Relaxed structures from a DFT study of interstitial H near the interface of HfO2/SiO2 on Si0.75Ge0.25(001) strained to Si

They can include metastable forms and reference structures, such as a clean host or a free molecule. Learned potentials proposed many of the starting structures, and made any amorphous part.

A periodic cell (Ge22H5Hf33O130Si100, charge +1), relaxed in r2SCAN:
290
Lattice="10.8885 0 0 0 10.8885 0 1.0626 -0.3853 38.1647" pbc="T T T"
O 2.883 2.778 0.006
O 8.325 8.121 0.096
Si 4.068 3.894 0.204
Si 9.479 9.276 0.202
Si 1.631 1.769 0.323
Si 2 7.07 0.296
Si 4.081 9.392 0.27
Si 7.515 1.815 0.491
Si 9.161 3.584 0.486
Si 7.226 6.989 0.48
Ge 2.85 0.07 1.533
Si 0.256 8.159 1.501
Si 8.525 0.061 1.634
Si 5.692 2.799 1.598
Si 3.079 5.522 1.634
Ge 5.592 8.206 1.649
Ge 0.099 2.773 1.756
Ge 8.339 5.389 1.769
Si 4.311 1.394 2.931
Ge 1.577 4.223 3.003
Si 9.835 6.81 2.978
Si 1.536 9.542 2.967
Ge 7.039 9.631 2.982
Si 6.926 4.099 3.145
Si 4.345 6.814 3.115
Si 9.789 1.307 3.164
Si 5.628 0.062 4.374
Ge 2.949 2.746 4.359
Si 8.363 2.719 4.425
Si 0.225 5.522 4.443
Si 2.922 8.213 4.369
Ge 8.418 8.173 4.358
Si 0.273 -0.03 4.468
Si 5.662 5.484 4.519
Si 1.602 1.38 5.804
Si 6.993 1.38 5.758
Si 4.272 4.116 5.789
Si 9.748 4.107 5.778
Si 7.053 6.843 5.828
Si 1.584 6.87 5.764
Si 9.758 9.536 5.778
Si 4.298 9.563 5.766
Ge 8.37 0.014 7.141
Ge 5.627 2.73 7.148
Si 2.978 0.054 7.166
Si 0.222 2.744 7.159
Ge 2.92 5.493 7.166
Si 8.423 5.483 7.171
Si 5.668 8.209 7.166
Ge 11.083 8.162 7.175
Si 9.749 1.383 8.529
Si 1.554 4.116 8.55
Ge 7.012 4.132 8.544
Si 4.33 6.833 8.548
Ge 1.583 9.58 8.546
Si 4.305 1.382 8.587
Si 9.735 6.81 8.6
Si 7.02 9.547 8.564
Si 5.701 0.038 9.935
Si 11.048 0.013 9.914
Si 2.958 2.803 9.902
Si 5.644 5.48 9.947
Si 8.37 8.193 9.945
Ge 8.369 2.711 9.953
Si 11.105 5.457 9.951
Ge 2.972 8.185 9.959
Si 1.563 1.407 11.136
Si 9.711 4.124 11.288
Si 1.57 6.815 11.329
Si 6.995 6.839 11.293
Si 4.383 9.572 11.291
Si 7.01 1.352 11.399
Si 4.318 4.123 11.359
Si 9.705 9.553 11.355
Ge 2.967 0.115 12.511
Ge 11.064 2.667 12.549
Si 2.983 5.54 12.706
Ge 8.343 5.483 12.698
Si 11.103 8.187 12.685
Si 8.343 -0.017 12.802
Si 5.668 2.738 12.764
Ge 5.689 8.198 12.753
Ge 1.569 4.079 13.89
Si 1.653 9.602 13.877
Si 4.295 1.337 14.082
Si 9.775 1.326 14.069
Si 9.751 6.855 14.086
Si 6.992 4.108 14.163
Si 4.242 6.916 14.188
Ge 7.039 9.53 14.355
Si 2.644 2.505 15.234
Si 10.925 5.216 15.242
Si 0.55 0.179 15.302
Si 8.717 2.974 15.326
Si 3.261 8.771 15.357
Si 5.057 10.422 15.407
Si 5.844 5.76 15.45
Si 8.255 7.838 15.632
O 1.575 1.377 15.749
O 9.823 4.105 15.811
O 7.066 6.754 15.893
H 0.805 5.825 16.348
O 3.069 3.308 16.581
O 8.173 2.198 16.661
O 11.186 10.242 16.705
H 5.296 -0.034 16.815
O 2.47 8.642 16.825
O 5.12 5.404 16.87
O 8.896 8.077 17.132
Si 1.271 9.357 17.677
Si 2.592 3.38 18.123
O 6.466 3.539 18.064
Si 7.856 2.711 18.161
O 1.065 3.969 18.236
O 10.03 5.905 18.164
Si 5.309 4.648 18.275
Si 9.785 7.495 18.365
O 11.216 8.248 18.387
O 2.684 1.902 18.746
O 9.22 3.463 18.663
O 3.821 4.223 18.798
Si 10.499 4.483 18.805
O 1.959 10.259 18.834
O 7.458 1.489 19.12
O 5.944 5.573 19.45
Si 2.059 0.752 19.672
O 9.004 7.728 19.801
O 11.445 1.271 20.04
O 6.66 10.064 20.141
Si 7.526 0.539 20.409
O 10.723 4.727 20.381
O 9.119 0.241 20.613
O 2.917 0.563 21.028
Si 6.372 5.176 20.96
Si 10.387 1.021 21.208
O 7.818 4.526 21.249
Si 9.187 7.978 21.393
Hf 5.989 8.784 21.457
O 5.271 4.141 21.592
O 6.361 6.644 21.677
O 7.062 1.205 21.801
O 3.239 5.745 21.827
O 10.346 8.948 21.769
Hf 9.708 4.454 21.977
O 10.023 2.403 22.06
O 4.141 8.219 22.07
O 7.838 8.55 22.215
O 2.833 3.131 22.323
Si 3.876 4.35 22.345
O 9.317 6.568 22.252
O 1.538 7.687 22.315
O 11.057 0.275 22.488
Si 3 7.17 22.535
O 5.395 10.254 22.734
Hf 3.127 1.022 22.931
O 11.278 4.802 23.308
Hf 0.686 9.226 23.285
Hf 7.563 6.614 23.486
O 2.58 9.947 23.454
Hf 6.566 0.833 23.684
O 4.884 1.933 23.739
O 1.582 1.805 23.902
O 3.829 4.577 24.009
O 6.453 4.985 23.989
Hf 10.424 1.532 24.099
O 8.845 4.848 24.117
O 8.395 1.967 24.166
O 3.327 7.184 24.215
O 5.865 7.589 24.214
Hf 1.833 3.817 24.328
Hf 4.432 9.172 24.278
O 11.448 7.819 24.826
Hf 10.414 6.022 24.883
O 8.709 7.436 24.946
O 10.623 10.596 24.89
Hf 5.02 5.903 25.144
O 6.205 10.129 25.055
O 3.703 0.321 25.236
Hf 7.494 3.589 25.169
O 10.981 3.057 25.416
O 1.36 5.466 25.629
O 6.564 1.654 25.704
Hf 4.524 2.183 25.869
O 2.7 3 26.063
O 5.576 3.995 26.103
Hf 2.14 7.301 26.165
O 3.701 8.754 26.19
O 6.675 6.264 26.494
O 3.742 6.002 26.677
O 8.594 9.754 26.677
O 9.769 5.98 26.764
Hf 6.813 -0.259 26.909
Hf 8.281 7.57 26.933
Hf 10.512 10.408 26.935
O 1.442 0.759 27.02
O 1.267 9.105 27.035
O 7.977 3.74 27.073
Hf 3.013 10.458 27.059
O 9.909 1.438 27.198
Hf 0.921 2.7 27.299
O 4.673 0.888 27.525
O 6.494 8.808 27.739
Hf 6.486 4.902 28.042
O 1.915 6.878 28.233
O 9.954 7.924 28.183
O 7.247 1.119 28.353
O 10.373 3.896 28.364
Hf 8.858 2.485 28.527
O 2.217 3.768 28.485
O 4.879 3.66 28.625
Hf 3.352 5.452 28.649
O 8.003 6.148 28.709
Hf 9.936 5.839 28.894
O 5.193 6.377 29.019
O 2.77 9.686 29.033
O 10.599 10.314 29.032
Hf 0.815 8.493 29.128
Hf 5.574 1.871 29.347
O 0.896 1.844 29.516
O 7.271 3.446 29.573
Hf 5.742 8.305 29.552
O 5.394 10.459 29.834
O 3.714 1.486 30.071
O 11.043 6.919 30.28
O 9.246 1.863 30.441
Hf 2.331 2.94 30.352
O 2.884 5.092 30.551
O 7.321 8.109 30.582
Hf 10.873 0.463 30.737
Hf 3.592 10.344 30.678
O 9.493 4.639 30.897
O 0.902 9.343 31.043
O 4.402 8.45 31.09
O 5.821 2.522 31.405
Hf 7.915 3.181 31.541
O 1.918 0.841 31.762
O 1.018 3.665 31.798
Si 10.536 4.474 32.103
Si 7.697 8.352 32.127
O 3.455 3.353 32.253
Hf 11.14 7.845 32.276
O 9.842 0.05 32.428
O 7.142 4.893 32.366
O 2.341 7.188 32.422
O 9.157 7.8 32.381
O 7.427 9.893 32.497
Hf 2.446 5.146 32.602
Si 4.797 2.582 32.673
O 7.761 1.652 32.777
O 11.191 5.779 32.784
O 3.167 9.822 32.873
O 4.237 1.095 33.05
O 6.548 7.523 33.03
Si 8.376 0.2 33.082
Si 2.715 0.467 33.148
O 4.68 5.918 33.075
Hf 3.971 7.953 33.122
O 9.735 3.531 33.202
Si 6.291 5.902 33.21
O 5.416 3.304 34.01
O 11.172 8.71 34.077
O 1.892 0.761 34.468
O 2.413 5.161 34.574
O 8.235 0.039 34.71
Si 9.949 3.377 34.854
O 6.996 5.753 34.86
O 3.374 7.57 34.983
O 11.468 2.851 35.214
O 8.726 2.5 35.403
O 9.602 4.883 35.368
O 9.217 7.459 35.377
O 3.452 2.53 35.472
Si 5.073 2.759 35.529
H 6.422 5.317 35.532
Si 10.748 8.138 35.507
Si 1.925 1.935 35.592
Si 2.393 6.406 35.602
Si 7.77 1.21 35.721
O 6.152 1.535 35.684
Si 8.563 6.048 35.72
O 11.763 6.932 35.859
O 5.454 3.838 36.718
O 10.799 9.198 36.756
O 1.853 1.256 37.054
O 2.809 5.855 37.073
O 8.117 0.763 37.218
O 7.887 5.935 37.168
H 5.803 9.565 37.223
H 10.691 3.658 37.327
O 4.043 7.895 37.949

A periodic cell (Ge22H5Hf33O130Si100, charge +1), relaxed in r2SCAN:
290
Lattice="10.8885 0 0 0 10.8885 0 1.0626 -0.3853 38.1647" pbc="T T T"
O 8.285 8.075 0.038
O 2.87 2.758 0.052
Si 9.451 9.237 0.196
Si 1.61 1.752 0.322
Si 4.056 3.857 0.257
Si 1.989 7.043 0.288
Si 4.057 9.389 0.275
Si 7.501 1.78 0.488
Si 9.15 3.542 0.481
Si 7.196 6.997 0.532
Ge 2.818 0.051 1.542
Si 0.229 8.12 1.492
Si 8.504 0.022 1.633
Si 5.682 2.754 1.622
Si 3.053 5.499 1.651
Ge 5.547 8.203 1.677
Ge 0.077 2.74 1.767
Ge 8.315 5.345 1.753
Si 4.287 1.36 2.946
Ge 1.552 4.194 3.013
Si 9.806 6.783 2.972
Si 1.507 9.51 2.965
Ge 7.028 9.609 3.001
Si 4.316 6.785 3.133
Si 9.767 1.271 3.167
Si 6.905 4.069 3.153
Si 5.602 0.032 4.388
Ge 2.929 2.721 4.369
Si 8.348 2.691 4.43
Si 0.194 5.492 4.444
Ge 8.401 8.142 4.368
Si 2.895 8.191 4.377
Si 5.645 5.458 4.528
Si 0.254 10.829 4.472
Si 1.581 1.353 5.81
Si 6.972 1.356 5.763
Si 4.251 4.091 5.797
Si 9.727 4.079 5.786
Si 1.555 6.844 5.765
Si 7.034 6.816 5.838
Si 4.274 9.535 5.777
Si 9.74 9.51 5.786
Ge 8.351 -0.009 7.146
Si 2.958 0.031 7.174
Si 0.204 2.72 7.165
Ge 5.608 2.706 7.154
Ge 2.897 5.471 7.169
Si 8.404 5.457 7.179
Ge 11.063 8.137 7.183
Si 5.648 8.184 7.173
Si 9.73 1.36 8.534
Si 4.287 1.36 8.593
Si 1.536 4.093 8.555
Ge 6.993 4.108 8.551
Si 4.308 6.809 8.553
Si 9.716 6.787 8.607
Si 7.001 9.524 8.569
Ge 1.564 9.557 8.553
Si 5.684 0.018 9.94
Si 11.03 -0.008 9.918
Si 2.942 2.783 9.907
Si 8.353 8.172 9.95
Ge 8.353 2.689 9.958
Si 11.089 5.436 9.957
Si 5.625 5.458 9.951
Ge 2.957 8.165 9.964
Si 1.547 1.386 11.139
Si 9.695 4.103 11.293
Si 1.554 6.795 11.333
Si 6.978 6.819 11.296
Si 4.367 9.552 11.295
Si 6.995 1.332 11.403
Si 4.303 4.103 11.364
Si 9.688 9.533 11.359
Ge 2.952 0.097 12.515
Ge 11.05 2.648 12.553
Si 2.97 5.524 12.709
Ge 8.327 5.465 12.702
Si 11.09 8.17 12.687
Si 8.329 -0.035 12.805
Si 5.654 2.721 12.769
Ge 5.675 8.181 12.756
Ge 1.556 4.062 13.89
Si 1.638 9.586 13.882
Si 4.281 1.32 14.084
Si 9.761 1.308 14.072
Si 9.737 6.839 14.085
Si 6.976 4.092 14.169
Si 4.228 6.901 14.192
Ge 7.026 9.514 14.358
Si 2.634 2.494 15.237
Si 10.914 5.203 15.24
Si 0.538 0.166 15.307
Si 8.705 2.958 15.328
Si 3.249 8.758 15.361
Si 5.046 10.407 15.41
Si 5.83 5.748 15.454
Si 8.246 7.823 15.633
O 1.562 1.366 15.746
O 9.812 4.091 15.803
O 7.057 6.739 15.888
H 0.797 5.813 16.342
O 3.063 3.3 16.577
O 8.169 2.183 16.663
O 11.178 10.233 16.71
H 5.286 -0.049 16.816
O 2.463 8.635 16.829
O 5.103 5.405 16.872
O 8.892 8.067 17.127
Si 1.265 9.35 17.686
O 6.473 3.551 18.043
Si 2.591 3.372 18.123
Si 7.854 2.711 18.161
O 1.065 3.964 18.232
O 10.025 5.897 18.156
Si 5.308 4.647 18.277
Si 9.779 7.486 18.365
O 11.211 8.238 18.386
O 2.683 1.89 18.736
O 9.223 3.456 18.656
O 3.823 4.21 18.797
Si 10.5 4.479 18.805
O 1.953 10.254 18.838
O 7.439 1.498 19.119
O 5.943 5.575 19.446
Si 2.06 0.75 19.677
O 8.997 7.725 19.795
O 0.56 1.276 20.041
O 6.662 10.068 20.136
Si 7.526 0.544 20.407
O 10.726 4.731 20.377
O 9.121 0.255 20.595
O 2.921 0.566 21.029
Si 6.381 5.185 20.958
Si 10.385 1.031 21.206
O 7.827 4.533 21.235
Si 9.192 7.986 21.386
Hf 5.994 8.795 21.462
O 5.281 4.15 21.59
O 6.374 6.656 21.667
O 10.359 8.954 21.743
O 7.069 1.211 21.799
O 3.248 5.753 21.82
Hf 9.712 4.461 21.979
O 10.025 2.414 22.054
O 4.144 8.229 22.052
O 9.323 6.578 22.245
O 7.849 8.564 22.211
O 2.844 3.139 22.318
Si 3.885 4.359 22.343
O 1.544 7.693 22.307
O 11.044 0.28 22.488
Si 3.007 7.179 22.527
O 5.391 10.271 22.729
Hf 3.139 1.031 22.934
O 11.286 4.813 23.299
Hf 0.689 9.233 23.275
O 2.581 9.954 23.447
Hf 7.573 6.63 23.484
Hf 6.572 0.846 23.683
O 4.895 1.952 23.734
O 1.586 1.812 23.89
O 3.837 4.591 24.004
O 6.462 5.001 23.978
Hf 10.43 1.54 24.103
O 8.853 4.86 24.108
O 8.402 1.979 24.16
O 3.336 7.198 24.204
O 5.872 7.607 24.2
Hf 1.84 3.827 24.321
Hf 4.434 9.186 24.273
O 11.455 7.829 24.815
Hf 10.424 6.032 24.878
O 8.721 7.45 24.94
O 10.631 10.603 24.887
O 6.212 10.143 25.045
Hf 5.03 5.919 25.137
O 3.709 0.337 25.216
Hf 7.499 3.603 25.163
O 10.992 3.071 25.41
O 1.371 5.478 25.62
O 6.573 1.668 25.699
Hf 4.534 2.2 25.864
O 2.709 3.013 26.055
O 5.583 4.01 26.095
Hf 2.146 7.316 26.158
O 3.707 8.77 26.181
O 6.69 6.275 26.482
O 3.751 6.022 26.666
O 8.598 9.768 26.674
O 9.783 5.996 26.759
Hf 6.815 -0.245 26.903
Hf 8.291 7.585 26.928
Hf 10.517 10.42 26.934
O 1.45 0.776 27.011
O 1.274 9.12 27.022
Hf 3.018 10.475 27.048
O 7.99 3.756 27.06
O 9.92 1.452 27.185
Hf 0.934 2.717 27.298
O 4.681 0.9 27.51
O 6.49 8.818 27.713
Hf 6.5 4.917 28.039
O 1.923 6.895 28.225
O 9.969 7.945 28.171
O 7.258 1.131 28.344
O 10.384 3.912 28.357
Hf 8.869 2.495 28.517
O 2.233 3.788 28.477
O 4.893 3.675 28.62
Hf 3.37 5.472 28.639
O 8.021 6.164 28.703
Hf 9.953 5.858 28.888
O 5.214 6.392 29.005
O 2.767 9.711 29.016
O 10.614 10.335 29.029
Hf 0.828 8.515 29.122
Hf 5.589 1.882 29.347
O 0.92 1.868 29.515
Hf 5.76 8.328 29.537
O 7.288 3.463 29.553
O 5.398 10.477 29.813
O 3.727 1.505 30.06
O 11.049 6.949 30.278
O 9.265 1.879 30.425
Hf 2.356 2.968 30.351
O 2.894 5.119 30.536
O 7.378 8.201 30.523
Hf 10.894 0.492 30.731
Hf 3.594 10.358 30.664
O 9.53 4.656 30.9
O 0.925 9.367 31.039
O 4.397 8.466 31.051
O 5.85 2.512 31.398
Hf 7.925 3.235 31.523
O 1.952 0.863 31.763
O 1.054 3.691 31.812
Si 10.573 4.502 32.109
Si 7.704 8.414 32.087
O 3.503 3.39 32.234
O 7.08 4.937 32.215
Hf 11.153 7.871 32.272
O 9.877 0.094 32.433
O 2.373 7.223 32.421
O 9.157 7.845 32.385
O 7.453 9.961 32.461
Hf 2.501 5.188 32.594
Si 4.837 2.617 32.674
O 7.809 1.72 32.794
O 11.218 5.817 32.781
O 6.497 7.597 32.914
O 3.222 9.853 32.867
Si 8.403 0.254 33.067
Si 2.762 0.495 33.144
O 4.273 1.14 33.074
O 4.712 5.949 33.077
Hf 4.035 7.966 33.103
O 9.766 3.588 33.228
Si 6.352 5.945 33.196
O 5.448 3.35 34.012
O 11.191 8.726 34.083
O 1.945 0.81 34.467
O 2.433 5.18 34.566
O 7.17 5.831 34.642
O 8.253 0.068 34.695
Si 9.994 3.416 34.87
O 3.415 7.595 34.976
O 11.518 2.9 35.227
O 8.798 2.51 35.437
O 9.636 4.907 35.429
O 9.253 7.479 35.416
O 3.503 2.586 35.517
Si 5.127 2.832 35.538
Si 8.525 6.068 35.486
Si 10.78 8.147 35.511
Si 1.975 1.982 35.589
Si 2.437 6.429 35.584
Si 7.807 1.238 35.71
O 6.201 1.601 35.69
O 11.814 6.963 35.875
O 5.501 3.844 36.807
O 10.804 9.198 36.775
O 1.867 1.275 37.043
H 6.968 5.405 37.022
O 2.839 5.845 37.056
O 7.774 5.965 37.066
O 8.123 0.748 37.208
H 5.798 9.551 37.236
H 10.7 3.622 37.335
O 4.028 7.882 37.972

A periodic cell (Ge22H5Hf33O130Si100, charge +1), relaxed in r2SCAN:
290
Lattice="10.8885 0 0 0 10.8885 0 1.0626 -0.3853 38.1647" pbc="T T T"
O 2.913 2.79 -0.004
O 8.302 8.106 0.093
Si 9.462 9.253 0.192
Si 1.645 1.773 0.322
Si 1.99 7.068 0.284
Si 4.085 9.389 0.278
Si 4.051 3.869 0.415
Si 7.196 6.963 0.41
Si 7.534 1.798 0.491
Si 9.167 3.576 0.49
Ge 2.851 0.067 1.536
Si 0.242 8.146 1.496
Si 8.525 0.039 1.64
Ge 5.597 8.186 1.639
Si 5.73 2.758 1.662
Ge 8.319 5.388 1.74
Si 3.036 5.553 1.7
Ge 0.102 2.762 1.759
Si 4.296 1.374 2.962
Ge 1.553 4.205 3.039
Si 9.817 6.799 2.968
Si 1.526 9.534 2.963
Ge 7.03 9.615 2.982
Si 4.353 6.829 3.14
Si 9.789 1.294 3.166
Si 6.944 4.109 3.166
Si 5.629 0.044 4.388
Ge 2.945 2.74 4.385
Si 8.372 2.713 4.435
Si 2.916 8.221 4.38
Ge 8.413 8.165 4.36
Si 0.271 -0.039 4.473
Si 0.201 5.524 4.455
Si 5.661 5.482 4.535
Si 1.595 1.369 5.818
Si 6.993 1.375 5.762
Si 4.271 4.114 5.805
Si 9.744 4.101 5.796
Si 7.053 6.84 5.839
Si 1.577 6.867 5.767
Si 9.753 9.527 5.782
Si 4.292 9.559 5.783
Ge 8.368 0.009 7.147
Si 2.974 0.05 7.182
Si 0.219 2.739 7.172
Ge 5.627 2.723 7.156
Ge 2.914 5.492 7.173
Si 8.417 5.478 7.185
Si 5.665 8.204 7.177
Ge 11.078 8.157 7.182
Si 9.744 1.378 8.538
Si 4.303 1.379 8.597
Si 1.552 4.113 8.559
Ge 7.008 4.127 8.555
Si 4.324 6.828 8.557
Si 9.732 6.807 8.609
Si 7.018 9.544 8.571
Ge 1.577 9.574 8.556
Si 5.699 0.035 9.943
Si 11.044 0.009 9.922
Si 2.958 2.802 9.91
Ge 8.366 2.706 9.961
Si 5.639 5.476 9.955
Si 11.102 5.454 9.959
Ge 2.969 8.181 9.967
Si 8.368 8.19 9.952
Si 1.561 1.403 11.141
Si 9.709 4.12 11.296
Si 1.567 6.811 11.336
Si 6.992 6.836 11.299
Si 4.381 9.569 11.298
Si 7.007 1.348 11.407
Si 4.316 4.12 11.368
Si 9.701 9.55 11.363
Ge 2.965 0.113 12.517
Ge 11.062 2.664 12.555
Si 2.981 5.538 12.713
Ge 8.34 5.48 12.704
Si 11.101 8.184 12.691
Si 8.341 -0.02 12.809
Si 5.667 2.736 12.772
Ge 5.688 8.196 12.759
Ge 1.567 4.076 13.894
Si 1.651 9.6 13.882
Si 4.293 1.334 14.088
Si 9.773 1.323 14.074
Si 9.749 6.853 14.089
Si 6.989 4.106 14.17
Si 4.24 6.915 14.194
Ge 7.037 9.528 14.361
Si 2.643 2.505 15.24
Si 10.924 5.215 15.245
Si 0.548 0.177 15.307
Si 8.716 2.971 15.33
Si 3.26 8.77 15.363
Si 5.056 10.42 15.414
Si 5.841 5.76 15.456
Si 8.255 7.836 15.636
O 1.573 1.376 15.749
O 9.822 4.103 15.808
O 7.065 6.752 15.891
H 0.807 5.825 16.348
O 3.07 3.309 16.582
O 8.175 2.193 16.662
O 11.186 10.24 16.708
H 5.296 -0.035 16.82
O 2.469 8.642 16.827
O 5.113 5.41 16.872
O 8.899 8.077 17.13
Si 1.271 9.357 17.683
O 6.471 3.548 18.047
Si 2.593 3.38 18.126
Si 7.856 2.714 18.162
O 1.066 3.97 18.233
O 10.03 5.904 18.158
Si 5.311 4.651 18.277
Si 9.785 7.493 18.367
O 11.217 8.246 18.387
O 2.686 1.9 18.742
O 9.223 3.464 18.657
O 3.825 4.221 18.799
Si 10.501 4.484 18.807
O 1.96 10.261 18.835
O 7.448 1.496 19.118
O 5.948 5.576 19.447
Si 2.063 0.754 19.677
O 9.001 7.728 19.796
O 0.561 1.275 20.041
O 6.663 10.067 20.135
Si 7.528 0.542 20.406
O 10.726 4.732 20.379
O 9.123 0.25 20.597
O 2.922 0.565 21.028
Si 6.38 5.182 20.959
Si 10.387 1.027 21.206
O 7.825 4.528 21.238
Si 9.191 7.984 21.389
Hf 5.994 8.792 21.459
O 5.278 4.147 21.588
O 6.372 6.652 21.67
O 7.069 1.208 21.798
O 3.246 5.749 21.82
O 10.356 8.951 21.75
Hf 9.711 4.458 21.98
O 10.025 2.41 22.055
O 4.144 8.223 22.055
O 9.319 6.574 22.245
O 7.846 8.561 22.213
O 2.841 3.135 22.318
Si 3.883 4.355 22.342
O 1.543 7.69 22.306
O 11.048 0.277 22.488
Si 3.006 7.175 22.527
O 5.391 10.266 22.728
Hf 3.136 1.026 22.934
O 11.284 4.81 23.301
Hf 0.689 9.228 23.278
O 2.581 9.95 23.447
Hf 7.571 6.624 23.486
Hf 6.57 0.841 23.682
O 4.892 1.946 23.733
O 1.584 1.809 23.892
O 3.835 4.585 24.004
O 6.46 4.995 23.979
Hf 10.428 1.534 24.102
O 8.851 4.854 24.109
O 8.4 1.973 24.161
O 3.335 7.192 24.205
O 5.871 7.601 24.203
Hf 1.838 3.823 24.321
Hf 4.433 9.18 24.273
O 11.453 7.822 24.816
Hf 10.421 6.026 24.881
O 8.719 7.443 24.942
O 10.629 10.598 24.887
O 6.211 10.136 25.044
Hf 5.028 5.912 25.138
O 3.707 0.33 25.219
Hf 7.497 3.596 25.164
O 10.988 3.066 25.409
O 1.368 5.472 25.622
O 6.569 1.661 25.698
Hf 4.53 2.193 25.863
O 2.705 3.007 26.055
O 5.58 4.003 26.094
Hf 2.144 7.309 26.159
O 3.705 8.763 26.181
O 6.687 6.266 26.483
O 3.748 6.013 26.666
O 8.598 9.759 26.672
O 9.78 5.986 26.762
Hf 6.817 -0.255 26.901
Hf 8.288 7.576 26.931
Hf 10.515 10.414 26.935
O 1.446 0.769 27.013
O 1.27 9.113 27.023
Hf 3.014 10.467 27.049
O 7.986 3.746 27.062
O 9.916 1.445 27.187
Hf 0.927 2.71 27.295
O 4.674 0.895 27.512
O 6.49 8.809 27.715
Hf 6.496 4.908 28.04
O 1.922 6.888 28.225
O 9.964 7.934 28.175
O 7.253 1.121 28.343
O 10.379 3.902 28.36
Hf 8.864 2.486 28.521
O 2.225 3.778 28.477
O 4.887 3.664 28.617
Hf 3.363 5.462 28.64
O 8.014 6.156 28.704
Hf 9.947 5.848 28.892
O 5.207 6.381 29.005
O 2.761 9.698 29.017
O 10.605 10.325 29.032
Hf 0.821 8.504 29.126
Hf 5.579 1.869 29.335
O 0.91 1.854 29.52
Hf 5.753 8.316 29.537
O 7.284 3.458 29.554
O 5.388 10.465 29.81
O 3.72 1.494 30.069
Hf 2.344 2.957 30.348
O 11.051 6.933 30.276
O 9.256 1.868 30.429
O 2.889 5.107 30.537
O 7.36 8.184 30.533
Hf 10.882 0.48 30.737
Hf 3.587 10.342 30.665
O 9.522 4.648 30.9
O 0.916 9.357 31.043
O 4.396 8.456 31.057
O 5.843 2.494 31.383
Hf 7.919 3.23 31.528
O 1.941 0.847 31.77
O 1.045 3.678 31.811
Si 10.564 4.49 32.111
Si 7.698 8.399 32.094
O 3.49 3.377 32.23
O 7.079 4.917 32.248
Hf 11.149 7.859 32.28
O 9.865 0.093 32.445
O 2.375 7.207 32.419
O 9.159 7.843 32.367
O 7.443 9.948 32.465
Si 4.821 2.593 32.64
Hf 2.489 5.179 32.596
O 7.786 1.709 32.795
O 11.218 5.802 32.78
O 6.507 7.58 32.939
O 3.217 9.836 32.871
Si 8.386 0.246 33.07
Si 2.747 0.472 33.147
O 4.259 1.129 33.086
O 4.716 5.934 33.097
Hf 4.038 7.944 33.109
O 9.754 3.571 33.222
Si 6.361 5.93 33.239
O 5.443 3.312 33.988
O 11.181 8.695 34.09
O 1.935 0.79 34.475
O 2.429 5.169 34.572
O 8.216 0.062 34.701
O 7.125 5.792 34.699
Si 9.963 3.428 34.872
O 3.398 7.589 34.976
O 11.487 2.878 35.229
O 8.764 2.51 35.429
O 9.614 4.904 35.423
O 9.228 7.454 35.409
O 3.475 2.578 35.51
Si 5.08 2.757 35.467
Si 10.743 8.113 35.516
Si 1.935 1.965 35.589
Si 8.467 6.046 35.612
Si 2.421 6.424 35.588
Si 7.803 1.23 35.723
O 6.179 1.602 35.743
O 11.799 6.943 35.889
H 6.084 4.614 36.573
O 5.445 3.892 36.753
O 10.799 9.191 36.764
O 1.882 1.28 37.053
O 2.855 5.851 37.059
O 7.81 5.928 37.116
O 8.124 0.758 37.222
H 5.801 9.565 37.23
H 10.702 3.64 37.333
O 4.034 7.901 37.974
